Tl4InP3S3 (Pmm2)

This crystal was built from In5P3S3 (Pmm2; itself a constructed crystal) by replacing 80% of the In by Tl in an ordered pattern.

Structure relaxed by r2SCAN in our DFT code. Also run on that structure: the hybrid HSE06 (PySCF). Relaxed separately: PBEsol (our DFT code) and the machine-learned potential PET-OMat-S.

Computing times, on virtual CPUs of a shared AMD EPYC server
Method | k-points | One run
r2SCAN (our DFT code) | 6×2×4 | 71 s on 1 CPU
PBEsol (our DFT code) | 6×2×4 | 43 s on 1 CPU
rSCAN (VASP) | 6×2×4 | not given
B1WC (VASP) | 3×1×2 | not given
HSE06 (PySCF) | 3×1×2 | not given
PET-OMat-S | n/a | under 1 s on 1 CPU
One run is the wall time to compute the 11-atom cell from scratch, at fixed geometry with those k-points, plus any analysis of its bands, orbitals and charges, which differs between methods.

Spin-orbit coupling is left out of the properties listed below, though the crystal holds Tl. The formation energy's elemental references include orthorhombic P and the S8 molecule.

Orthorhombic, Pmm2 (No. 25), with a = 4.182 Å, b = 12.512 Å, c = 5.919 Å
P 1c (1/2, 0, 0.246), 2g (0, 0.1699, 0.763)
S 1b (0, 1/2, 0.754), 2h (1/2, 0.3451, 0.278)
In 1a (0, 0, 0.000)
Tl 2g (0, 0.3437, 0.008), 2h (1/2, 0.1690, 0.504)

In has 4 P at 2.55 Å.

Property | Method and value
Band gap (eV) | r2SCAN gives 0.19, HSE06 gives 0.58, PBEsol gives 0.00
Formation energy (eV/atom) | r2SCAN gives −0.084, PBEsol gives 0.015, PET-OMat-S gives 0.010
Volume per atom (Å³) | r2SCAN gives 28.16, PBEsol gives 27.54, PET-OMat-S gives 29.38
Bulk modulus (GPa) | PBEsol gives 30, PET-OMat-S gives 27
Shear modulus (GPa) | PBEsol gives 10, PET-OMat-S gives 13
Debye temperature from elasticity (K) | PBEsol gives 144, PET-OMat-S gives 164

The r2SCAN gap is so narrow that the bands may be crossed or inverted.

At 0 K, r2SCAN finds a vibration that is very soft or unstable, though PBEsol finds no imaginary vibration at the zone centre. Its r2SCAN energy of mixing from In5P3S3 and Tl5P3S3 in the Pmm2 structure is +12 meV/atom.